Crystal record: KNaGe2H6 (Pm)

This crystal was derived from KGeH3 (P21/m; itself a constructed crystal) by replacing 50% of the K by Na in an ordered pattern.

Our DFT code relaxed the cell in r2SCAN, with our DFT code's soft PAW datasets, plane waves to 500 eV, Gaussian smearing of 0.02 eV. That geometry also served for the hybrid HSE06 (VASP). A copy was also relaxed with PBEsol (our DFT code).

Computing times, on virtual CPUs of a shared AMD EPYC server
Method | k-points | One run
r2SCAN (our DFT code) | 6×5×4 | 54 s on 1 CPU
PBEsol (our DFT code) | 6×5×4 | 23 s on 1 CPU
r2SCAN+D3(BJ)-ATM (our DFT code) | 6×5×4 | 29 s on 1 CPU
HSE06 (VASP) | 3×3×2 | not given
RS-DDH (VASP) | 3×3×2 | not given
One run is the wall time to compute the 10-atom cell from scratch, at fixed geometry with those k-points, plus any analysis of its bands, orbitals and charges, which differs between methods. One run of RS-DDH (VASP) leaves out the run for its permittivity.

Property | Method and value
Band gap (eV) | r2SCAN gives 2.58, HSE06 gives 2.95, PBEsol gives 2.13
Formation energy (eV/atom) | r2SCAN gives −0.120, PBEsol gives −0.097
Volume per atom (Å³) | r2SCAN gives 15.61, PBEsol gives 14.51
Mean static permittivity | r2SCAN gives 8.7, PBEsol gives 11.1
Bulk modulus (GPa) | PBEsol gives 13
Harmonic-mean electron mass (m_e) | r2SCAN gives 0.392, PBEsol gives 0.379

In r2SCAN the gap is direct; the valence edge is mainly Ge p and Ge s. The hybrid RS-DDH in the program VASP disagrees on the band gap, giving 3.76 eV. Local-orbital LDA in the program CP2K disagrees on the volume per atom, giving 13.41 Å³.

At 0 K, r2SCAN finds no imaginary vibration at the zone centre.

The crystal is monoclinic (Pm). Its primitive cell in extended XYZ format, in Å:
10
Lattice="4.7371 0 0.1033 0 5.2632 0 -2.0577 0 6.2177" pbc="T T T"
H 1.629 1.316 5.186
H 0.875 3.947 1.215
H 0.04 0.167 3.975
H 2.579 5.112 2.243
H 2.579 2.783 2.243
H 0.04 2.465 3.975
Na 0.593 1.316 1.795
K 2.535 3.947 4.738
Ge 0.048 1.316 5.097
Ge 2.479 3.947 1.138

Na has 6 H at 2.51 to 2.71 Å; Ge has 3 H at 1.58 to 1.61 Å.